Relaxed structures from a DFT study of an adatom of Hf on free-standing monolayer 2H-MoTe2

They can include metastable forms and reference structures, such as a clean host or a free molecule. Learned potentials proposed many of the starting structures, and made any amorphous part.

A slab (HfMo36Te72, charge +1, net moment 3 μB), relaxed in HSE06:
109
Lattice="21.0747 0 0 -10.5374 18.2512 0 0 0 20" pbc="T T F"
Te 7.027 8.112 7.248
Te 10.537 8.112 7.25
Te -0.011 2.033 7.332
Te 3.508 2.035 7.275
Te 7.025 2.029 7.252
Te 10.538 2.029 7.254
Te 14.055 2.035 7.275
Te 17.575 2.034 7.329
Te -1.756 5.057 7.333
Te 1.761 5.072 7.272
Te 5.268 5.072 7.263
Te 8.782 5.071 7.253
Te 12.295 5.072 7.261
Te 15.802 5.071 7.273
Te -3.517 8.104 7.272
Te 0.005 8.103 7.273
Te 3.515 8.108 7.264
Te 14.049 8.108 7.265
Te -1.756 11.141 7.266
Te -5.27 11.152 7.254
Te 1.758 11.152 7.252
Te 5.271 11.152 7.252
Te 8.782 11.151 7.251
Te 12.292 11.152 7.251
Te -7.026 14.193 7.255
Te -3.514 14.194 7.253
Te 0.002 14.194 7.255
Te 3.514 14.194 7.255
Te 7.028 14.194 7.261
Te 10.535 14.195 7.264
Te -8.789 17.236 7.272
Te -5.278 17.242 7.266
Te -1.756 17.238 7.256
Te 1.766 17.242 7.263
Te 5.278 17.237 7.275
Te 8.781 17.231 7.273
Mo 7.025 0.005 9.044
Mo 10.539 0.003 9.044
Mo 8.78 3.042 9.042
Mo 7.028 6.089 9.042
Mo 10.536 6.087 9.042
Mo 5.276 9.125 9.042
Mo 8.78 9.124 9.039
Mo 12.288 9.127 9.043
Mo -3.517 12.167 9.044
Mo 0.006 12.165 9.044
Mo 3.513 12.165 9.042
Mo 7.027 12.163 9.042
Mo 10.537 12.161 9.043
Mo 14.047 12.164 9.042
Mo -5.27 15.205 9.045
Mo -1.757 15.207 9.042
Mo 1.759 15.208 9.044
Mo 3.502 0.004 9.061
Mo 14.058 0.003 9.061
Mo -1.757 3.04 9.138
Mo 5.28 3.042 9.051
Mo 12.284 3.045 9.051
Mo 1.78 3.072 9.081
Mo 15.786 3.069 9.081
Mo 0.04 6.089 9.081
Mo 3.514 6.083 9.061
Mo 14.047 6.082 9.061
Mo 17.523 6.092 9.081
Mo -5.272 9.132 9.051
Mo -1.757 9.111 9.061
Mo 1.762 9.134 9.051
Mo -8.777 15.202 9.051
Mo 5.268 15.199 9.051
Mo 8.78 15.205 9.061
Mo 7.039 18.218 9.081
Mo 10.526 18.213 9.081
Te 7.036 2.027 10.837
Te 10.527 2.027 10.835
Te 5.286 5.074 10.838
Te 8.782 5.071 10.829
Te 12.277 5.074 10.839
Te 3.525 8.123 10.837
Te 7.03 8.114 10.832
Te 10.533 8.114 10.831
Te 14.038 8.122 10.836
Te 8.782 11.147 10.83
Te -5.273 11.162 10.836
Te -1.756 11.158 10.832
Te 1.762 11.162 10.837
Te 5.271 11.152 10.83
Te 12.291 11.151 10.832
Te -7.019 14.186 10.835
Te -3.511 14.195 10.832
Te -0.001 14.195 10.83
Te 3.507 14.186 10.834
Te 7.021 14.178 10.839
Te 10.542 14.178 10.837
Te -5.263 17.234 10.833
Te -1.756 17.235 10.83
Te 1.751 17.233 10.836
Te 0.064 1.989 10.861
Te 3.547 2.029 10.852
Te 14.016 2.028 10.85
Te 17.5 1.991 10.866
Te -1.756 5.143 10.858
Te 1.787 5.087 10.881
Te 15.776 5.086 10.879
Te -3.53 8.141 10.855
Te 0.019 8.14 10.853
Te -8.764 17.206 10.854
Te 5.253 17.207 10.851
Te 8.781 17.201 10.879
Hf -1.751 3.046 12.752

A slab (HfMo36Te72, charge +2, net moment 2 μB), relaxed in rev-vdW-DF2:
109
Lattice="21.2289 0 0 -10.6145 18.3848 0 0 0 20" pbc="T T F"
Te 10.61 2.05 7.298
Te 14.148 2.05 7.311
Te 17.678 2.05 7.32
Te 3.538 2.055 7.337
Te 7.07 2.053 7.32
Te -1.775 5.097 7.333
Te 1.777 5.086 7.349
Te 5.31 5.105 7.325
Te 8.843 5.111 7.302
Te 12.376 5.111 7.296
Te 15.913 5.107 7.311
Te -3.541 8.168 7.303
Te 0.004 8.151 7.324
Te 3.543 8.164 7.317
Te 7.078 8.17 7.312
Te 10.609 8.171 7.302
Te 14.145 8.171 7.299
Te -5.311 11.23 7.3
Te -1.767 11.23 7.304
Te 1.778 11.231 7.313
Te 5.316 11.235 7.317
Te 8.848 11.234 7.326
Te 12.372 11.234 7.321
Te -7.085 14.29 7.318
Te -3.548 14.304 7.314
Te 0.006 14.3 7.303
Te 3.558 14.306 7.325
Te 7.099 14.303 7.35
Te 10.604 14.293 7.337
Te -5.304 17.374 7.317
Te -1.767 17.369 7.3
Te 1.771 17.367 7.302
Te 5.314 17.374 7.333
Te -0.002 2.033 7.401
Te -8.848 17.364 7.404
Te 8.853 17.37 7.402
Mo 7.088 0.002 9.125
Mo 10.615 0.007 9.112
Mo 14.141 0.009 9.126
Mo 8.85 3.072 9.118
Mo 12.375 3.073 9.113
Mo 15.913 3.069 9.136
Mo -0.002 6.106 9.148
Mo 3.55 6.131 9.143
Mo 7.082 6.128 9.127
Mo 10.611 6.13 9.115
Mo 14.14 6.131 9.114
Mo 17.677 6.135 9.126
Mo -1.774 9.186 9.12
Mo 1.775 9.186 9.128
Mo 5.311 9.19 9.128
Mo 8.848 9.186 9.127
Mo 12.378 9.184 9.119
Mo 15.916 9.188 9.113
Mo -3.543 12.249 9.114
Mo 7.08 12.245 9.144
Mo 14.156 12.244 9.126
Mo 0.001 12.256 9.116
Mo 3.547 12.255 9.128
Mo -5.325 15.331 9.131
Mo -1.765 15.328 9.114
Mo 1.772 15.329 9.119
Mo 5.326 15.334 9.149
Mo -0.003 0.002 9.224
Mo 3.588 0.036 9.164
Mo 17.663 0.049 9.164
Mo 1.801 3.055 9.192
Mo 5.305 3.068 9.15
Mo 19.404 3.064 9.164
Mo 10.61 12.256 9.152
Mo 8.87 15.297 9.193
Mo 12.376 15.259 9.164
Te 7.101 2.046 10.939
Te 10.615 2.047 10.928
Te 14.125 2.054 10.935
Te 8.854 5.109 10.935
Te 12.375 5.111 10.929
Te 15.898 5.125 10.936
Te -3.548 8.181 10.933
Te -0.003 8.176 10.939
Te 3.544 8.182 10.947
Te 7.08 8.168 10.94
Te 10.616 8.162 10.936
Te 14.149 8.168 10.929
Te -5.299 11.22 10.932
Te -1.768 11.235 10.927
Te 1.766 11.237 10.933
Te 5.301 11.224 10.947
Te 12.393 11.211 10.941
Te -3.531 14.295 10.922
Te 0.001 14.299 10.927
Te 3.532 14.3 10.938
Te -8.739 17.301 10.929
Te -1.752 17.364 10.931
Te 1.755 17.367 10.933
Te -0.032 2.12 10.977
Te 3.578 2.055 10.997
Te 17.637 2.075 10.989
Te -1.801 5.142 10.957
Te 1.789 5.142 10.969
Te 5.327 5.121 10.953
Te 8.843 11.21 10.954
Te -7.042 14.251 10.959
Te 7.056 14.265 10.969
Te 10.624 14.258 10.999
Te -5.249 17.358 10.958
Te 5.261 17.374 10.957
Te 8.764 17.353 10.978
Hf -10.524 18.334 12.704

A slab (HfMo36Te72, net moment 2 μB), relaxed in HSE06:
109
Lattice="21.0747 0 0 -10.5374 18.2512 0 0 0 20" pbc="T T F"
Te 10.538 2.028 7.244
Te 8.782 5.07 7.241
Te 12.294 5.07 7.241
Te -3.511 8.115 7.245
Te 3.512 8.115 7.245
Te 7.025 8.112 7.244
Te 10.538 8.111 7.241
Te 14.051 8.112 7.244
Te -5.265 11.153 7.245
Te -1.755 11.154 7.247
Te 1.757 11.154 7.247
Te 5.267 11.153 7.245
Te 0.001 14.196 7.247
Te -1.754 17.236 7.245
Te 1.755 17.236 7.245
Te 0.001 2.018 7.324
Te 3.52 2.033 7.255
Te 7.024 2.028 7.256
Te 14.052 2.028 7.256
Te 17.556 2.033 7.256
Te -1.759 5.068 7.264
Te 1.76 5.068 7.264
Te 5.269 5.069 7.256
Te 15.808 5.069 7.256
Te 0.001 8.105 7.257
Te 8.782 11.155 7.256
Te 12.294 11.155 7.256
Te -7.029 14.194 7.263
Te -3.518 14.2 7.257
Te 3.52 14.2 7.257
Te 7.03 14.194 7.263
Te 10.538 14.185 7.255
Te -8.793 17.243 7.326
Te -5.27 17.242 7.264
Te 5.272 17.242 7.264
Te 8.794 17.243 7.326
Mo 10.538 -0.001 9.033
Mo 5.269 3.042 9.049
Mo 8.786 3.046 9.032
Mo 12.29 3.046 9.032
Mo 15.807 3.043 9.049
Mo -3.515 6.099 9.041
Mo 3.516 6.099 9.041
Mo 7.031 6.086 9.032
Mo 10.538 6.084 9.029
Mo 14.045 6.086 9.032
Mo -5.267 9.127 9.033
Mo -1.758 9.128 9.036
Mo 1.76 9.128 9.036
Mo 5.268 9.127 9.033
Mo 8.783 9.119 9.032
Mo 12.293 9.119 9.032
Mo -7.013 12.158 9.04
Mo -3.512 12.164 9.036
Mo 0.001 12.168 9.034
Mo 3.513 12.164 9.036
Mo 7.014 12.158 9.04
Mo 10.538 12.167 9.049
Mo -1.752 15.211 9.036
Mo 1.754 15.211 9.036
Mo -3.498 18.247 9.04
Mo 3.5 18.247 9.04
Mo 0.001 0.006 9.127
Mo 3.557 0.046 9.066
Mo 17.519 0.046 9.066
Mo 1.817 3.059 9.066
Mo 19.259 3.06 9.066
Mo 0.001 6.08 9.052
Mo 8.798 15.145 9.066
Mo 12.277 15.146 9.066
Mo -5.272 15.212 9.052
Mo 5.274 15.212 9.052
Te 7.04 2.031 10.823
Te 10.538 2.029 10.819
Te 14.036 2.031 10.823
Te -1.773 5.099 10.841
Te 1.774 5.099 10.841
Te 5.279 5.082 10.824
Te 8.786 5.072 10.819
Te 12.29 5.072 10.819
Te 15.797 5.082 10.824
Te -3.515 8.123 10.827
Te 0.001 8.121 10.825
Te 3.517 8.123 10.827
Te 7.026 8.111 10.819
Te 10.538 8.107 10.819
Te 14.05 8.111 10.819
Te -5.261 11.146 10.827
Te 5.262 11.146 10.827
Te 8.776 11.139 10.823
Te 12.3 11.139 10.823
Te -1.754 11.155 10.823
Te 1.755 11.155 10.823
Te -7.009 14.167 10.841
Te -3.505 14.192 10.825
Te 0.001 14.194 10.823
Te 3.506 14.192 10.825
Te 7.01 14.166 10.841
Te -5.236 17.239 10.84
Te -1.745 17.236 10.826
Te 1.746 17.236 10.826
Te 5.237 17.239 10.84
Te 3.545 2.047 10.874
Te 17.531 2.047 10.874
Te 0.001 2.103 10.852
Te 10.538 14.156 10.874
Te -8.718 17.201 10.85
Te 8.72 17.201 10.85
Hf 0.001 0.001 12.759

A slab (HfMo36Te72, net moment 4 μB), relaxed in HSE06:
109
Lattice="21.0747 0 0 -10.5374 18.2512 0 0 0 20" pbc="T T F"
Te 3.53 2.032 7.287
Te 7.032 2.026 7.283
Te 10.531 2.023 7.291
Te 14.036 2.026 7.322
Te 17.502 1.989 7.291
Te 1.791 5.083 7.291
Te 5.279 5.07 7.306
Te 8.789 5.071 7.291
Te 12.297 5.069 7.292
Te 15.811 5.052 7.316
Te -3.506 8.096 7.297
Te 0.017 8.137 7.278
Te 3.516 8.128 7.303
Te 7.031 8.115 7.283
Te 10.543 8.113 7.289
Te 14.06 8.099 7.31
Te -1.757 11.142 7.311
Te -5.269 11.15 7.29
Te 1.759 11.17 7.281
Te 5.273 11.162 7.292
Te 8.785 11.156 7.289
Te 12.295 11.152 7.286
Te -7.028 14.195 7.291
Te -3.518 14.195 7.286
Te -0.006 14.198 7.292
Te 3.504 14.197 7.29
Te 7.025 14.197 7.293
Te 10.531 14.205 7.31
Te -8.794 17.245 7.299
Te -5.283 17.245 7.311
Te -1.761 17.236 7.292
Te 1.75 17.237 7.293
Te 5.257 17.225 7.32
Te 8.766 17.243 7.318
Te -0.015 2.065 7.412
Te -1.716 5.028 7.421
Mo 3.489 0.017 9.095
Mo 7.031 0.009 9.08
Mo 5.29 3.021 9.085
Mo 8.779 3.038 9.078
Mo 15.792 3.034 9.119
Mo 1.869 3.1 9.111
Mo 12.266 3.05 9.087
Mo 3.527 6.1 9.089
Mo 7.042 6.095 9.076
Mo 10.547 6.085 9.078
Mo 14.047 6.062 9.097
Mo 17.515 6.107 9.111
Mo 0.124 6.175 9.105
Mo -5.252 9.131 9.085
Mo -1.751 9.1 9.093
Mo 5.285 9.135 9.076
Mo 8.783 9.126 9.075
Mo 12.294 9.13 9.078
Mo 1.754 9.166 9.084
Mo -3.523 12.175 9.079
Mo 0.011 12.174 9.08
Mo 3.507 12.174 9.077
Mo 7.032 12.173 9.079
Mo 10.543 12.162 9.079
Mo 14.046 12.163 9.078
Mo -8.77 15.215 9.087
Mo -5.27 15.2 9.08
Mo -1.766 15.207 9.078
Mo 1.748 15.213 9.082
Mo 5.26 15.182 9.087
Mo 8.762 15.212 9.098
Mo -0.004 18.246 9.082
Mo 3.49 18.238 9.1
Mo 7.006 18.237 9.119
Mo 10.533 18.196 9.114
Mo 19.146 2.92 9.163
Te 0.059 2.026 10.833
Te -1.715 5.109 10.818
Te 3.563 2.028 10.905
Te 7.04 2.026 10.877
Te 10.52 2.023 10.872
Te 13.995 2.022 10.879
Te 1.815 5.101 10.919
Te 5.293 5.074 10.859
Te 8.787 5.072 10.862
Te 12.28 5.071 10.881
Te 15.793 5.069 10.906
Te -3.518 8.13 10.895
Te 3.526 8.139 10.862
Te 7.033 8.117 10.867
Te 10.539 8.115 10.863
Te 14.051 8.114 10.862
Te 0.028 8.166 10.91
Te -5.271 11.159 10.869
Te -1.757 11.156 10.856
Te 1.762 11.176 10.878
Te 5.273 11.159 10.861
Te 8.785 11.151 10.864
Te 12.295 11.152 10.869
Te -7.021 14.187 10.87
Te -3.516 14.195 10.872
Te -0.009 14.197 10.867
Te 3.497 14.187 10.872
Te 7.018 14.181 10.881
Te 10.539 14.189 10.864
Te -8.769 17.216 10.896
Te -5.27 17.237 10.858
Te -1.762 17.233 10.867
Te 1.734 17.227 10.882
Te 5.233 17.191 10.881
Te 8.769 17.219 10.905
Te 17.415 1.94 11.008
Hf -1.716 3.075 12.722

A slab (HfMo36Te72, charge +1, net moment 3 μB), relaxed in rev-vdW-DF2:
109
Lattice="21.2289 0 0 -10.6145 18.3848 0 0 0 20" pbc="T T F"
Te 0.001 2.03 7.33
Te 3.546 2.046 7.268
Te 7.077 2.047 7.266
Te 10.616 2.046 7.257
Te 14.154 2.047 7.266
Te 17.685 2.046 7.268
Te -1.774 5.1 7.275
Te 1.774 5.099 7.275
Te 5.311 5.104 7.266
Te 8.848 5.109 7.254
Te 12.382 5.109 7.253
Te 15.919 5.105 7.266
Te -3.539 8.17 7.259
Te 0.001 8.159 7.271
Te 3.541 8.169 7.259
Te 7.079 8.17 7.256
Te 10.615 8.171 7.253
Te 14.152 8.171 7.256
Te -5.306 11.235 7.258
Te -1.768 11.233 7.262
Te 1.772 11.233 7.262
Te 5.309 11.234 7.259
Te 8.85 11.235 7.265
Te 12.382 11.236 7.266
Te -7.08 14.299 7.275
Te -3.544 14.304 7.271
Te 0.003 14.301 7.262
Te 3.549 14.305 7.271
Te 7.085 14.298 7.275
Te 10.617 14.292 7.267
Te -8.852 17.368 7.33
Te -5.306 17.371 7.275
Te -1.766 17.365 7.259
Te 1.771 17.366 7.26
Te 5.311 17.371 7.275
Te 8.856 17.369 7.329
Mo 3.565 0.035 9.102
Mo 7.088 0.004 9.077
Mo 10.616 0.004 9.07
Mo 14.145 0.004 9.077
Mo 17.668 0.034 9.101
Mo 1.812 3.066 9.101
Mo 5.309 3.064 9.086
Mo 8.85 3.071 9.07
Mo 12.381 3.071 9.069
Mo 15.922 3.065 9.085
Mo 19.418 3.066 9.101
Mo 0 6.113 9.087
Mo 3.546 6.132 9.077
Mo 7.083 6.129 9.069
Mo 10.615 6.13 9.066
Mo 14.147 6.13 9.069
Mo 17.683 6.134 9.077
Mo -5.309 9.192 9.069
Mo -1.772 9.189 9.073
Mo 1.774 9.189 9.073
Mo 5.311 9.19 9.069
Mo 8.849 9.187 9.069
Mo 12.381 9.188 9.068
Mo -7.072 12.248 9.076
Mo 7.076 12.247 9.076
Mo -3.539 12.253 9.073
Mo 0.002 12.256 9.072
Mo 3.543 12.254 9.073
Mo 10.616 12.257 9.084
Mo -5.315 15.328 9.087
Mo -1.766 15.326 9.074
Mo 1.771 15.326 9.074
Mo 5.32 15.328 9.087
Mo 8.866 15.282 9.1
Mo 12.368 15.282 9.101
Mo 0.002 -0.002 9.155
Te 7.093 2.049 10.887
Te 10.616 2.048 10.881
Te 0 2.116 10.91
Te 3.568 2.059 10.929
Te 14.138 2.05 10.887
Te 17.663 2.059 10.928
Te -1.788 5.132 10.899
Te 1.788 5.132 10.9
Te 5.321 5.117 10.887
Te 8.851 5.111 10.881
Te 12.379 5.112 10.881
Te 15.909 5.118 10.886
Te -3.543 8.178 10.885
Te 0.001 8.173 10.884
Te 3.545 8.177 10.885
Te 7.081 8.17 10.88
Te 10.615 8.167 10.881
Te 14.15 8.171 10.88
Te -5.302 11.227 10.885
Te -1.766 11.234 10.883
Te 1.77 11.234 10.883
Te 5.305 11.226 10.885
Te 8.844 11.22 10.886
Te 12.388 11.221 10.885
Te -7.059 14.27 10.899
Te -3.532 14.297 10.884
Te 0.003 14.298 10.883
Te 3.537 14.298 10.884
Te 7.064 14.269 10.899
Te 10.616 14.266 10.928
Te -8.779 17.326 10.909
Te 8.783 17.325 10.91
Te -5.271 17.367 10.899
Te -1.757 17.365 10.886
Te 1.762 17.366 10.886
Te 5.276 17.367 10.9
Hf 0.002 0 12.747

A slab (HfMo36Te72, net moment 4 μB), relaxed in rev-vdW-DF2:
109
Lattice="21.2289 0 0 -10.6145 18.3848 0 0 0 20" pbc="T T F"
Te 3.538 2.048 7.297
Te 7.077 2.042 7.282
Te 10.614 2.041 7.284
Te 14.154 2.045 7.306
Te 1.781 5.114 7.277
Te 5.31 5.111 7.289
Te 8.85 5.108 7.283
Te 12.39 5.109 7.291
Te 15.924 5.107 7.303
Te -3.539 8.159 7.306
Te 0.004 8.167 7.298
Te 3.542 8.172 7.291
Te 7.081 8.174 7.277
Te 10.619 8.173 7.283
Te 14.158 8.164 7.304
Te -5.307 11.234 7.291
Te -1.77 11.221 7.304
Te 1.769 11.236 7.283
Te 5.311 11.239 7.284
Te 8.849 11.239 7.284
Te 12.386 11.237 7.288
Te -7.077 14.3 7.291
Te -3.541 14.297 7.29
Te -0.003 14.297 7.289
Te 3.536 14.299 7.285
Te 7.081 14.305 7.292
Te 10.611 14.309 7.304
Te -8.856 17.368 7.306
Te -5.319 17.368 7.302
Te -1.772 17.361 7.288
Te 1.773 17.365 7.294
Te 5.31 17.363 7.306
Te 8.846 17.367 7.307
Te 17.689 2.042 7.35
Te -0.018 2.06 7.384
Te -1.763 5.079 7.389
Mo 3.526 0.008 9.117
Mo 7.078 0.005 9.099
Mo 10.611 0 9.098
Mo 1.814 3.121 9.117
Mo 5.321 3.065 9.099
Mo 8.844 3.063 9.093
Mo 12.368 3.068 9.101
Mo 15.899 3.084 9.13
Mo 0.073 6.139 9.119
Mo 3.539 6.128 9.104
Mo 7.084 6.136 9.091
Mo 10.617 6.132 9.095
Mo 14.153 6.117 9.116
Mo 17.647 6.138 9.139
Mo -5.304 9.202 9.109
Mo -1.768 9.176 9.117
Mo 1.775 9.203 9.1
Mo 5.318 9.195 9.091
Mo 8.847 9.193 9.092
Mo 12.38 9.195 9.099
Mo -7.075 12.257 9.101
Mo -3.542 12.257 9.103
Mo 0.005 12.255 9.1
Mo 3.537 12.256 9.094
Mo 7.081 12.257 9.096
Mo 10.615 12.254 9.1
Mo -8.836 15.318 9.109
Mo -5.308 15.317 9.103
Mo -1.772 15.318 9.099
Mo 1.767 15.318 9.098
Mo 5.302 15.307 9.102
Mo 8.837 15.327 9.117
Mo 10.604 18.346 9.14
Mo 3.535 18.383 9.115
Mo 7.08 18.358 9.133
Mo 19.414 3.03 9.196
Te 7.085 2.045 10.91
Te 10.603 2.041 10.909
Te 14.113 2.042 10.924
Te 3.57 2.053 10.924
Te 5.323 5.114 10.905
Te 8.847 5.109 10.901
Te 12.37 5.108 10.916
Te -1.752 5.179 10.948
Te -3.552 8.196 10.936
Te 0.024 8.192 10.926
Te 3.552 8.18 10.905
Te 7.081 8.174 10.904
Te 10.612 8.173 10.906
Te 14.147 8.175 10.911
Te -5.31 11.244 10.918
Te -1.767 11.237 10.91
Te 1.775 11.241 10.911
Te 5.31 11.235 10.902
Te 8.846 11.232 10.906
Te 12.383 11.235 10.91
Te -7.07 14.292 10.917
Te -3.537 14.3 10.914
Te -0.003 14.298 10.909
Te 3.531 14.29 10.91
Te 7.07 14.288 10.917
Te 10.615 14.293 10.913
Te -8.829 17.338 10.936
Te 5.285 17.33 10.925
Te -5.303 17.364 10.91
Te -1.771 17.362 10.908
Te 1.758 17.358 10.913
Te 0.08 2.018 10.956
Te 17.558 1.968 11.032
Te 1.803 5.125 10.961
Te 15.902 5.11 10.96
Te 8.839 17.348 10.959
Hf 19.43 3.04 12.723

A slab (HfMo36Te72, charge -1, net moment 5 μB), relaxed in rev-vdW-DF2:
109
Lattice="21.2289 0 0 -10.6145 18.3848 0 0 0 20" pbc="T T F"
Te 3.535 2.045 7.319
Te 7.077 2.039 7.302
Te 10.615 2.038 7.302
Te 14.157 2.044 7.319
Te 1.77 5.106 7.313
Te 5.3 5.104 7.312
Te 8.846 5.103 7.303
Te 12.393 5.104 7.312
Te 15.924 5.104 7.315
Te -3.538 8.164 7.318
Te 0.002 8.164 7.318
Te 3.533 8.164 7.312
Te 7.075 8.169 7.298
Te 10.617 8.169 7.298
Te 14.159 8.164 7.312
Te -5.303 11.236 7.301
Te -1.768 11.224 7.317
Te 1.767 11.235 7.302
Te 5.306 11.235 7.303
Te 8.846 11.237 7.298
Te 12.387 11.235 7.302
Te -7.073 14.3 7.302
Te -3.536 14.299 7.304
Te 0 14.298 7.305
Te 3.536 14.299 7.302
Te 7.079 14.306 7.312
Te 10.613 14.306 7.312
Te -8.85 17.365 7.318
Te -5.315 17.368 7.318
Te -1.768 17.361 7.305
Te 1.778 17.367 7.318
Te 5.312 17.364 7.319
Te 8.845 17.363 7.315
Te 17.705 2.049 7.402
Te -0.017 2.052 7.406
Te -1.766 5.087 7.403
Mo 3.532 0.002 9.134
Mo 7.082 0 9.116
Mo 10.61 -0.001 9.116
Mo 14.158 0.002 9.134
Mo 1.812 3.097 9.147
Mo 5.321 3.057 9.119
Mo 8.846 3.058 9.111
Mo 12.371 3.057 9.119
Mo 15.881 3.091 9.148
Mo 0.052 6.147 9.148
Mo 3.535 6.124 9.128
Mo 7.079 6.129 9.11
Mo 10.614 6.13 9.11
Mo 14.16 6.124 9.128
Mo 17.646 6.148 9.147
Mo -5.307 9.206 9.118
Mo -1.768 9.184 9.133
Mo 1.771 9.206 9.119
Mo 5.311 9.192 9.11
Mo 8.846 9.191 9.106
Mo 12.381 9.192 9.109
Mo -7.071 12.258 9.11
Mo -3.54 12.259 9.116
Mo 0.004 12.259 9.116
Mo 3.535 12.257 9.111
Mo 7.078 12.253 9.11
Mo 10.615 12.253 9.11
Mo -8.833 15.312 9.119
Mo -5.304 15.315 9.116
Mo -1.768 15.319 9.115
Mo 1.767 15.315 9.116
Mo 5.295 15.311 9.119
Mo 8.847 15.325 9.128
Mo 7.081 18.331 9.148
Mo 10.609 18.331 9.147
Mo 19.453 3.063 9.213
Te 3.573 2.043 10.948
Te 7.087 2.039 10.929
Te 10.605 2.039 10.929
Te 14.117 2.042 10.949
Te 5.317 5.107 10.926
Te 8.847 5.106 10.917
Te 12.377 5.108 10.926
Te -3.555 8.199 10.948
Te 0.019 8.2 10.949
Te 3.544 8.176 10.926
Te 7.079 8.171 10.918
Te 10.614 8.171 10.918
Te 14.148 8.176 10.925
Te -5.309 11.244 10.928
Te -1.768 11.24 10.926
Te 1.773 11.244 10.929
Te 5.308 11.234 10.917
Te 8.847 11.232 10.918
Te 12.385 11.234 10.917
Te -7.068 14.291 10.928
Te -3.535 14.299 10.927
Te -0.002 14.299 10.927
Te 3.531 14.29 10.929
Te 7.074 14.29 10.926
Te 10.618 14.29 10.926
Te -8.829 17.333 10.949
Te 5.29 17.331 10.949
Te -5.301 17.359 10.926
Te -1.768 17.359 10.927
Te 1.764 17.359 10.927
Te 0.109 1.98 11.032
Te 17.579 1.975 11.035
Te 1.787 5.115 10.978
Te 15.909 5.114 10.975
Te -1.767 5.233 11.034
Te 8.846 17.344 10.976
Hf -1.769 3.062 12.702
